Relaxed structures from a DFT study of a regular In-O bond near the interface of amorphous SiO2 on amorphous InGaZnO4 (model 2)

They can include metastable forms and reference structures, such as a clean host or a free molecule. Learned potentials proposed many of the starting structures, and made any amorphous part.

A reaction's end (ClGa20HIn20O150Si35Zn20), relaxed in HSE06:
247
Lattice="11 0 0 0 11 0 0 0 26.7144" pbc="T T T"
In 8.445 5.75 0.114
In 0.04 9.046 0.067
O 3.554 9.071 0.093
Zn 9.068 1.156 0.221
O 7.017 1.442 0.206
Zn 10.769 3.507 0.616
O 7.262 3.956 0.594
O 6.769 6.908 0.732
O 6.84 9.468 0.913
Zn 5.925 0.141 0.994
O 9.795 10.552 0.993
Ga 2.581 10.537 1.091
Zn 2.711 7.585 1.206
O 9.79 7.836 1.301
Zn 2.391 2.571 1.732
O 4.004 6.273 1.697
O 4.258 0.02 1.807
O 9.548 2.417 1.761
O 1.492 9.182 1.789
O 1.04 4.073 2.029
O 1.675 0.865 2.149
O 9.12 5.34 2.094
In 8.536 9.235 2.252
Zn 10.598 0.752 2.427
Zn 10.743 6.571 2.362
In 7.932 3.43 2.612
In 5.769 6.664 2.572
O 1.527 6.855 2.93
O 3.556 3.359 2.979
In 2.871 5.274 3.173
O 6.621 2.026 3.387
O 7.495 7.654 3.438
Ga 4.567 10.273 3.493
O 8.931 10.826 3.518
O 6.783 5.094 3.637
Ga 1.654 8.606 3.628
O 3.544 8.767 3.725
In 0.096 3.627 3.815
Ga 8.517 6.004 3.818
O 6.362 10.2 3.78
Zn 4.824 2.397 4.041
O 0.154 1.65 4.202
Zn 1.927 0.842 4.271
Ga 7.374 0.669 4.415
O 9.175 4.085 4.388
O 4.445 6.276 4.413
O 10.086 6.746 4.423
O 3.88 0.626 4.532
O 0.933 10.022 4.6
Zn 10.072 0.117 5.124
O 1.547 4.687 5.052
Zn 6.889 8.685 5.114
Ga 5.742 5.177 5.309
Ga 3.712 7.723 5.457
O 8.618 1.381 5.632
O 4.583 3.678 5.596
O 1.784 7.801 5.55
O 5.019 9.021 5.973
Ga 2.771 3.655 6.079
In 0.234 6.378 6.133
O 6.616 6.779 6.121
O 8.317 9.597 6.071
O 2.302 1.866 6.169
O 6.154 0.985 6.263
In 8.998 3.299 6.394
O 7.038 4.277 6.391
Ga 1.096 9.514 6.454
In 4.338 0.035 6.551
O 10.989 0.01 6.881
O 9.517 5.385 7.115
O 3.939 6.711 7.053
Zn 6.109 2.742 7.243
Zn 7.852 0.454 7.275
Ga 0.856 1.559 7.308
Ga 7.706 5.856 7.309
O 2.684 9.91 7.285
O 10.847 3.09 7.369
Zn 5.514 7.785 7.525
O 10.864 8.375 7.457
Ga 9.049 8.881 7.55
O 2.782 4.123 7.839
O 7.981 2.351 8.088
O 1.042 6.151 8.188
Ga 2.917 5.935 8.333
O 8.14 7.496 8.357
O 4.387 0.631 8.633
Zn 10.965 4.547 8.691
O 8.377 10.18 8.747
Zn 3.327 2.53 8.844
O 1.654 1.472 8.961
O 5.367 3.08 9.001
O 7.052 5.381 9.023
O 5.353 8.821 9.07
In 3.442 9.78 9.235
Ga 0.6 7.866 9.27
O 2.506 7.823 9.644
Ga 8.52 2.748 9.772
O 3.996 5.718 9.838
Ga 8.595 6.238 9.826
Ga 5.547 4.694 9.868
O 9.895 1.559 9.983
Zn 9.855 10.62 9.987
O 9.337 4.449 10.137
O 0.495 9.609 10.098
O 10.219 7.123 10.216
In 7.072 9.029 10.161
Ga 0.622 2.032 10.328
In 5.217 1.377 10.467
O 0.904 3.882 10.597
O 3.62 2.71 10.845
O 7.339 2.126 11.079
O 3.392 10.674 11.138
Ga 3.496 7.087 11.165
O 7.759 7.203 11.193
O 6.093 10.614 11.297
Ga 2.558 3.982 11.536
O 8.721 9.79 11.476
O 5.883 4.74 11.661
O 5.134 7.753 11.834
O 0.728 1.133 11.88
Zn 10.496 4.727 11.855
In 1.451 10.194 11.889
O 2.75 5.727 12.215
In 9.498 7.972 12.286
In 7.691 0.415 12.417
O 2.61 8.442 12.423
Zn 6.803 3.386 12.627
In 4.503 9.588 12.561
In 6.531 6.396 12.765
O 10.665 6.356 12.804
O 2.052 3.498 13.231
O 6.164 1.724 13.339
Zn 1.275 7.245 13.277
O 0.133 9.091 13.401
O 10.05 3.435 13.469
O 7.87 4.78 13.556
In 0.673 2.094 13.73
O 7.982 7.636 13.886
O 8.858 0.407 14.062
O 1.361 0.225 14.181
O 5.293 10.448 14.184
In 3.007 5.045 14.28
O 5.003 5.962 14.272
Si 8.991 4.116 14.534
Si 5.439 0.984 14.601
Si 0.614 9.931 14.747
O 4.017 1.703 14.902
O 1.947 6.673 15.075
O 8.13 3.06 15.424
Si 7.894 7.924 15.486
O 4.072 8.116 15.542
Si 8.915 10.729 15.518
O 9.808 5.043 15.611
Si 5.05 6.841 15.642
O 1.704 9.171 15.622
O 7.889 9.508 15.713
O 2.647 3.83 15.828
O 10.409 10.177 15.763
O 6.347 1.173 15.929
O 6.514 7.294 16.015
Si 2.529 7.877 16.008
Si 3.592 2.612 16.169
Cl 0.076 2.528 16.278
Si 7.624 1.975 16.51
O 8.99 7.262 16.47
O 8.714 0.801 16.71
O 4.965 3.28 16.75
O 4.382 5.892 16.758
H 0.126 1.384 16.941
Si 9.617 5.873 17.006
O 2.857 1.681 17.254
Si 4.88 4.628 17.616
O 2.485 7.728 17.6
O 7.459 2.658 17.959
O 8.821 4.924 18.048
O 10.84 6.323 17.982
O 6.326 5.037 18.15
O 0.734 0.643 18.336
Si 2.058 1.626 18.626
Si 7.561 4.123 18.624
O 3.916 4.34 18.862
O 1.484 3.017 19.202
Si 2.687 7.817 19.187
O 9.948 9.661 19.243
Si 10.987 6.491 19.606
Si 10.92 10.927 19.561
O 3.046 0.921 19.682
O 3.781 6.782 19.73
O 3.204 9.271 19.654
O 1.288 7.405 19.87
O 7.496 3.985 20.228
Si 3.869 5.252 20.199
O 10.006 1.039 20.313
O 0.139 5.014 20.284
O 9.794 7.325 20.354
Si 2.708 10.559 20.483
Si 1.269 3.88 20.561
Si 9.371 8.873 20.583
O 1.105 10.467 20.567
O 2.602 4.686 21.012
O 5.215 5.161 21.028
O 7.786 8.928 20.962
Si 6.574 4.453 21.479
Si 9.459 0.501 21.75
O 0.97 2.793 21.72
O 7.841 0.444 21.793
O 9.919 9.896 21.785
O 3.318 10.717 21.942
Si 7.304 9.938 22.169
O 6.099 3.153 22.314
O 7.362 5.538 22.338
O 5.709 9.833 22.255
O 10.072 1.437 22.905
Si 4.513 10.617 23.001
Si 0.477 2.221 23.14
O 9.655 4.991 23.409
O 8.919 7.415 23.398
O 5.09 1.04 23.492
Si 8.326 5.912 23.563
Si 5.468 2.59 23.666
O 7.906 9.723 23.666
O 1.411 1.204 24.006
O 4.081 3.312 24.173
O 0.479 3.45 24.169
O 0.997 5.966 24.274
O 3.929 9.855 24.283
Si 8.934 8.692 24.389
Si 10.822 4.871 24.49
O 6.58 2.843 24.823
O 3.275 7.328 24.783
O 10.358 9.216 24.854
O 7.628 5.679 24.966
Si 4.045 8.648 25.338
Si 2.117 6.355 25.373
O 5.629 8.329 25.453
Si 1.252 1.279 25.632
Si 3.539 3.503 25.685
O 8.208 8.236 25.788
O 2.842 4.944 25.867
O 10.28 4.889 26.037
O 10.84 1.84 26.185
O 2.433 2.369 26.211
O 1.584 10.829 26.252
Si 6.417 2.901 26.432
Si 6.79 8.252 26.541
O 1.365 7.133 26.57
O 4.805 3.159 26.677
